Relaxed point defects in AlHf4N3 (P63/mmc)

Each is one defect in a periodic cell, named by the atoms that it adds and removes. Nearby atoms may have rearranged, and its site needn't be the most stable one. Unless it was free, the lattice is the bulk crystal's, which may come from another functional.

One N vacancy (Al14Hf56N41), relaxed in r2SCAN:
111
Lattice="-7.9677 -2.7601 0 6.3742 -5.5202 0 0 0 24.7603" pbc="T T T"
N 0.006 -5.496 0.003
N 3.163 -5.527 0.003
N 1.612 -2.778 0.003
Hf -1.591 -6.425 1.342
Hf 1.588 -6.444 1.347
Hf -6.362 -3.69 1.342
Hf -3.187 -3.68 1.331
Hf 0 -3.673 1.347
Hf 3.193 -3.684 1.347
Hf -1.608 -0.926 1.342
N 0.009 -7.357 2.602
N -4.787 -4.599 2.595
N -1.592 -4.606 2.595
N 1.594 -4.6 2.589
N 4.773 -4.594 2.602
N -0.002 -1.85 2.602
N -3.183 -1.835 2.595
Hf -3.179 -5.524 3.909
Hf -0.005 -5.525 3.912
Hf 3.193 -5.522 3.912
Hf -4.788 -2.765 3.909
Hf -1.595 -2.751 3.909
Hf 1.592 -2.754 3.912
Hf 0 0 3.897
Al -1.599 -6.443 6.186
Al 1.597 -6.446 6.187
Al -6.374 -3.674 6.186
Al -3.187 -3.68 6.189
Al -0.007 -3.68 6.187
Al 3.191 -3.674 6.187
Al -1.589 -0.923 6.186
Hf -3.186 -5.52 8.473
Hf 0 -5.521 8.471
Hf 3.187 -5.52 8.471
Hf -4.781 -2.761 8.473
Hf -1.594 -2.759 8.473
Hf 1.593 -2.76 8.471
Hf 0 0 8.471
N 0 -7.36 9.785
N -4.782 -4.601 9.784
N -1.592 -4.6 9.784
N 1.594 -4.6 9.784
N 4.78 -4.601 9.785
N -3.188 -1.839 9.784
N 0.001 -1.84 9.785
Hf -1.594 -6.441 11.022
Hf 1.594 -6.44 11.021
Hf -6.374 -3.68 11.022
Hf -3.187 -3.68 11.021
Hf 0 -3.681 11.021
Hf 3.187 -3.68 11.021
Hf -1.593 -0.92 11.022
N -3.187 -5.52 12.38
N 0 -5.52 12.38
N 3.187 -5.52 12.38
N -4.78 -2.76 12.38
N -1.594 -2.761 12.38
N 1.594 -2.76 12.38
N 0 0 12.38
Hf -0.001 -7.36 13.739
Hf -4.78 -4.6 13.74
Hf -1.593 -4.6 13.74
Hf 1.594 -4.6 13.74
Hf 4.781 -4.601 13.739
Hf -3.188 -1.84 13.74
Hf 0.001 -1.84 13.739
N -1.594 -6.44 14.976
N 1.594 -6.442 14.977
N -6.374 -3.68 14.976
N -3.187 -3.68 14.977
N -0.001 -3.68 14.977
N 3.188 -3.679 14.977
N -1.593 -0.921 14.976
Hf -3.186 -5.52 16.29
Hf 0 -5.521 16.287
Hf 3.188 -5.52 16.287
Hf -4.781 -2.761 16.29
Hf -1.594 -2.76 16.29
Hf 1.593 -2.76 16.287
Hf 0 0 16.29
Al -0.005 -7.357 18.574
Al -4.784 -4.607 18.573
Al -1.586 -4.6 18.573
Al 1.594 -4.6 18.571
Al 4.78 -4.606 18.574
Al -3.191 -1.834 18.573
Al 0.005 -1.837 18.574
Hf -3.185 -5.527 20.848
Hf -4.787 -2.758 20.848
Hf -1.589 -2.755 20.848
Hf 0.001 -5.529 20.851
Hf 3.194 -5.515 20.851
Hf 1.585 -2.757 20.851
Hf 0 0 20.864
N -1.592 -6.43 22.158
N 1.589 -6.445 22.165
N -6.366 -3.686 22.158
N -3.187 -3.68 22.171
N -0.002 -3.674 22.165
N 3.193 -3.681 22.165
N -1.603 -0.924 22.158
Hf 0.014 -7.355 23.418
Hf -4.787 -4.597 23.413
Hf -1.593 -4.607 23.413
Hf 1.594 -4.6 23.43
Hf 4.769 -4.591 23.418
Hf -0.002 -1.855 23.418
Hf -3.181 -1.837 23.413
N -3.205 -5.503 24.758
N -4.756 -2.753 24.758
N -1.6 -2.784 24.758
